Relaxed surfaces of ScPt2Zn (Fm-3m)

Miller indices refer to the conventional cell with roughly a = 6.3 Å. A slab's termination, or an adsorbate's site, needn't be the most stable one. Unless it was free, the lattice is the bulk crystal's, which may come from another functional.

A (110) slab (14 Pt, 7 Sc and 7 Zn atoms), relaxed in r2SCAN:
28
Lattice="4.476 0 0 0 6.33 0 0 0 28.328" pbc="T T F"
Sc 0 0 7.409
Zn 0 3.165 7.41
Pt 2.238 1.683 7.584
Pt 2.238 4.647 7.584
Zn 2.238 0 9.635
Pt 0 1.557 9.691
Sc 2.238 3.165 9.742
Pt 0 4.773 9.691
Sc 0 0 11.922
Zn 0 3.165 11.929
Pt 2.238 1.564 11.952
Pt 2.238 4.766 11.952
Zn 2.238 0 14.164
Pt 0 1.588 14.164
Sc 2.238 3.165 14.164
Pt 0 4.742 14.164
Sc 0 0 16.407
Pt 2.238 1.564 16.376
Zn 0 3.165 16.399
Pt 2.238 4.766 16.376
Pt 0 1.557 18.637
Sc 2.238 3.165 18.586
Pt 0 4.773 18.637
Zn 2.238 0 18.693
Pt 2.238 1.683 20.744
Pt 2.238 4.647 20.744
Sc 0 0 20.919
Zn 0 3.165 20.918

A (331) slab (32 Pt, 16 Sc and 16 Zn atoms), relaxed in r2SCAN with the first 22 atoms held:
64
Lattice="8.952 0 0 2.238 9.7552 0 0 0 26.5177" pbc="T T F"
Pt 2.238 5.648 11.444
Pt 6.714 5.648 11.444
Zn 4.476 4.107 11.807
Zn 8.952 4.107 11.807
Pt 2.238 2.567 12.17
Pt 6.714 2.567 12.17
Sc 4.476 1.027 12.533
Sc 8.952 1.027 12.533
Pt 4.476 9.242 12.896
Pt 8.952 9.242 12.896
Zn 2.238 7.702 13.259
Zn 6.714 7.702 13.259
Pt 4.476 6.161 13.622
Pt 8.952 6.161 13.622
Sc 2.238 4.621 13.985
Sc 6.714 4.621 13.985
Pt 4.476 3.081 14.348
Pt 8.952 3.081 14.348
Zn 2.238 1.54 14.711
Zn 6.714 1.54 14.711
Pt 0 0 15.074
Pt 4.476 0 15.074
Zn 4.494 2.875 7.647
Pt 2.365 1.368 8.043
Pt 6.606 1.365 8.054
Sc 2.25 9.688 8.142
Sc 6.721 9.603 8.166
Pt 4.458 8.035 8.688
Pt 8.991 8.091 8.681
Zn 2.258 6.618 8.853
Zn 6.707 6.629 8.862
Pt 4.485 5.099 9.301
Pt 8.956 5.301 9.388
Sc 2.177 3.611 9.51
Sc 6.785 3.611 9.519
Pt 8.963 1.999 9.937
Pt 4.473 2.078 10.096
Zn 2.243 0.457 10.391
Zn 6.717 0.464 10.401
Pt 2.254 8.739 10.715
Pt 6.707 8.739 10.745
Sc 4.474 7.163 11.103
Sc 8.958 7.213 11.13
Sc 4.478 8.24 15.414
Sc 8.946 8.19 15.388
Pt 2.245 6.664 15.773
Pt 6.698 6.664 15.802
Zn 4.471 5.191 16.126
Zn 8.949 5.184 16.116
Pt 2.241 3.57 16.422
Pt 6.704 3.649 16.581
Sc 4.537 2.037 17.007
Sc 8.881 2.037 16.998
Pt 6.71 0.347 17.13
Pt 2.229 0.549 17.217
Zn 2.245 8.774 17.655
Zn 6.694 8.785 17.664
Pt 8.913 7.312 17.837
Pt 4.494 7.368 17.83
Sc 6.702 5.715 18.376
Sc 2.231 5.8 18.352
Pt 4.349 4.279 18.475
Pt 9.06 4.283 18.464
Zn 2.22 2.773 18.871

A (111) slab (16 Pt, 8 Sc and 8 Zn atoms), relaxed in r2SCAN:
32
Lattice="4.476 0 0 0 7.7527 0 0 0 29.5186" pbc="T T F"
Zn 0 3.332 7.705
Pt 2.238 2.054 8.446
Sc 0 0.489 8.57
Pt 0 5.585 8.891
Sc 2.238 4.377 9.612
Pt 2.238 7.071 9.761
Pt 0 2.788 10.268
Zn 2.238 1.583 11.112
Pt 0 0.107 11.337
Zn 0 5.219 11.44
Pt 2.238 3.995 12.334
Sc 2.238 6.696 12.642
Sc 0 2.494 12.908
Pt 2.238 1.333 13.925
Pt 0 5.102 14.045
Zn 0 7.684 14.509
Zn 2.238 3.945 15.01
Pt 2.238 6.527 15.473
Pt 0 2.543 15.594
Sc 2.238 1.383 16.611
Sc 0 4.933 16.877
Pt 0 7.634 17.185
Zn 2.238 6.41 18.079
Pt 2.238 3.769 18.182
Zn 0 2.294 18.406
Pt 2.238 1.088 19.25
Pt 0 4.558 19.757
Sc 0 7.252 19.907
Pt 2.238 6.044 20.627
Sc 2.238 3.387 20.949
Pt 0 1.822 21.073
Zn 2.238 0.544 21.814

A (211) slab (16 Pt, 8 Sc and 8 Zn atoms), relaxed in r2SCAN with the first 16 atoms held:
32
Lattice="4.476 0 0 0 10.9639 0 0 0 23.9448" pbc="T T F"
Zn 2.238 1.827 10.034
Pt 2.238 4.568 10.034
Sc 2.238 7.309 10.034
Pt 2.238 10.05 10.034
Pt 0 0.914 11.326
Sc 0 3.655 11.326
Pt 0 6.396 11.326
Zn 0 9.137 11.326
Sc 2.238 0 12.618
Pt 2.238 2.741 12.618
Zn 2.238 5.482 12.618
Pt 2.238 8.223 12.618
Zn 0 1.827 13.911
Pt 0 4.568 13.911
Sc 0 7.309 13.911
Pt 0 10.05 13.911
Sc 2.238 3.794 7.498
Zn 2.238 9.26 7.492
Pt 2.238 0.98 7.645
Pt 2.238 6.604 7.655
Sc 0 0.05 8.629
Zn 0 5.594 8.551
Pt 0 2.9 8.678
Pt 0 8.315 8.653
Pt 2.238 0.755 15.267
Sc 2.238 3.605 15.316
Pt 2.238 6.304 15.291
Zn 2.238 9.024 15.394
Pt 0 2.675 16.3
Pt 0 8.014 16.29
Sc 0 10.825 16.446
Zn 0 5.359 16.452

A (110) slab (56 Pt, 28 Sc and 28 Zn atoms), relaxed in r2SCAN:
112
Lattice="8.952 0 0 4.476 12.6601 0 0 0 28.328" pbc="T T F"
Zn 8.073 3.111 7.298
Zn 3.691 3.16 7.401
Sc 3.6 6.283 7.38
Zn 3.666 9.487 7.405
Zn 8.105 9.464 7.365
Sc 8.111 12.606 7.379
Sc 12.657 12.647 7.408
Pt 5.887 1.603 7.483
Pt 10.349 4.53 7.53
Sc 8.203 6.344 7.464
Pt 1.416 1.714 7.591
Pt 5.898 4.682 7.568
Pt 5.882 7.938 7.56
Pt 10.372 8.113 7.623
Pt 5.892 10.9 7.576
Pt 10.367 10.962 7.573
Zn 10.419 6.268 9.522
Pt 3.706 1.468 9.627
Sc 5.928 3.061 9.628
Pt 8.171 4.613 9.602
Zn 6.084 6.337 9.642
Pt 3.699 7.809 9.642
Zn 6.005 12.63 9.591
Zn 10.474 12.658 9.585
Pt 8.252 1.571 9.697
Pt 3.798 4.858 9.735
Pt 8.277 7.963 9.733
Sc 5.945 9.417 9.714
Pt 8.192 11.035 9.673
Pt 12.728 11.184 9.723
Sc 1.604 3.206 9.764
Sc 10.555 9.563 9.813
Pt 6.258 4.62 11.838
Sc 8.465 6.196 11.793
Pt 10.72 7.732 11.845
Pt 1.873 1.582 11.94
Pt 6.327 1.567 11.92
Zn 4.053 3.122 11.856
Zn 8.598 3.165 11.923
Zn 4.009 9.458 11.851
Pt 6.307 11.023 11.913
Sc 8.545 12.627 11.88
Sc 8.628 0.048 11.956
Pt 1.915 4.818 11.962
Sc 4.208 6.431 11.963
Pt 6.43 8.048 12.033
Zn 8.669 9.551 11.993
Pt 10.855 11.216 11.991
Pt 8.855 7.736 14.042
Sc 11.046 9.383 14.022
Pt 4.456 1.58 14.125
Sc 2.231 3.172 14.14
Sc 6.707 3.172 14.14
Pt 4.441 4.705 14.087
Zn 6.621 6.263 14.055
Pt 4.395 10.962 14.085
Zn 6.647 12.635 14.106
Zn 6.793 0.08 14.224
Pt 8.973 1.639 14.192
Pt 8.958 4.764 14.154
Zn 2.291 6.369 14.173
Pt 4.543 8.042 14.194
Pt 9.034 11.268 14.238
Sc 6.844 9.621 14.257
Pt 11.46 10.956 16.246
Pt 2.547 1.526 16.317
Pt 2.589 4.762 16.339
Sc 4.786 6.296 16.323
Pt 7.034 7.788 16.288
Zn 9.221 9.453 16.286
Sc 4.73 12.573 16.316
Pt 7.156 1.724 16.441
Zn 4.816 3.179 16.356
Zn 9.361 3.222 16.423
Pt 7.087 4.777 16.36
Sc 9.345 6.377 16.399
Pt 11.583 7.981 16.366
Zn 4.929 9.546 16.429
Pt 7.17 11.272 16.435
Sc 4.949 0.148 16.486
Pt 0.663 1.485 18.544
Sc 2.858 3.138 18.515
Sc 7.335 9.441 18.466
Pt 9.613 11.041 18.546
Zn 7.33 0.007 18.637
Pt 5.162 4.773 18.582
Pt 5.162 7.82 18.556
Pt 9.698 7.969 18.606
Sc 11.945 9.587 18.565
Pt 5.239 11.195 18.637
Pt 5.243 1.731 18.677
Sc 7.486 3.283 18.651
Pt 9.708 4.876 18.652
Zn 7.416 6.346 18.694
Zn 2.933 6.374 18.688
Zn 2.995 0.076 18.757
Pt 7.515 1.662 20.711
Pt 3.065 1.814 20.749
Pt 3.046 4.63 20.688
Pt 7.523 8.042 20.706
Pt 3.046 8.104 20.703
Pt 7.518 10.891 20.656
Pt 12.008 11.066 20.719
Sc 5.211 -0.001 20.815
Pt 7.527 4.741 20.796
Sc 0.862 0.061 20.899
Zn 9.722 3.184 20.878
Sc 5.233 6.357 20.871
Sc 9.779 6.398 20.901
Zn 5.272 9.516 20.874
Zn 9.785 9.54 20.914
Zn 5.341 3.232 20.981
